Relaxed crystal structures

ZnSO4 (F-43m), relaxed in r2SCAN:
{"group": "F-43m", "cell": {"a": 7.789}, "sites": [["Zn", "4a", 0, 0, 0], ["S", "4c", 0.25, 0.25, 0.25], ["O", "16e", 0.1414, 0.1414, 0.1414]]}

ZnSeO4 (F-43m), relaxed in r2SCAN:
{"group": "F-43m", "cell": {"a": 8.155}, "sites": [["Zn", "4a", 0, 0, 0], ["Se", "4c", 0.25, 0.25, 0.25], ["O", "16e", 0.1349, 0.1349, 0.1349]]}

CdSeO4 (F-43m), relaxed in r2SCAN:
{"group": "F-43m", "cell": {"a": 8.673}, "sites": [["Cd", "4a", 0, 0, 0], ["Se", "4c", 0.25, 0.25, 0.25], ["O", "16e", 0.1416, 0.1416, 0.1416]]}

ZnTeO4 (F-43m), relaxed in r2SCAN:
{"group": "F-43m", "cell": {"a": 8.55}, "sites": [["Zn", "4a", 0, 0, 0], ["Te", "4c", 0.25, 0.25, 0.25], ["O", "16e", 0.1286, 0.1286, 0.1286]]}

CdSO4 (F-43m), relaxed in r2SCAN:
{"group": "F-43m", "cell": {"a": 8.307}, "sites": [["Cd", "4a", 0, 0, 0], ["S", "4c", 0.25, 0.25, 0.25], ["O", "16e", 0.1479, 0.1479, 0.1479]]}

HgSO4 (F-43m), relaxed in r2SCAN:
{"group": "F-43m", "cell": {"a": 8.432}, "sites": [["Hg", "4a", 0, 0, 0], ["S", "4c", 0.25, 0.25, 0.25], ["O", "16e", 0.1494, 0.1494, 0.1494]]}
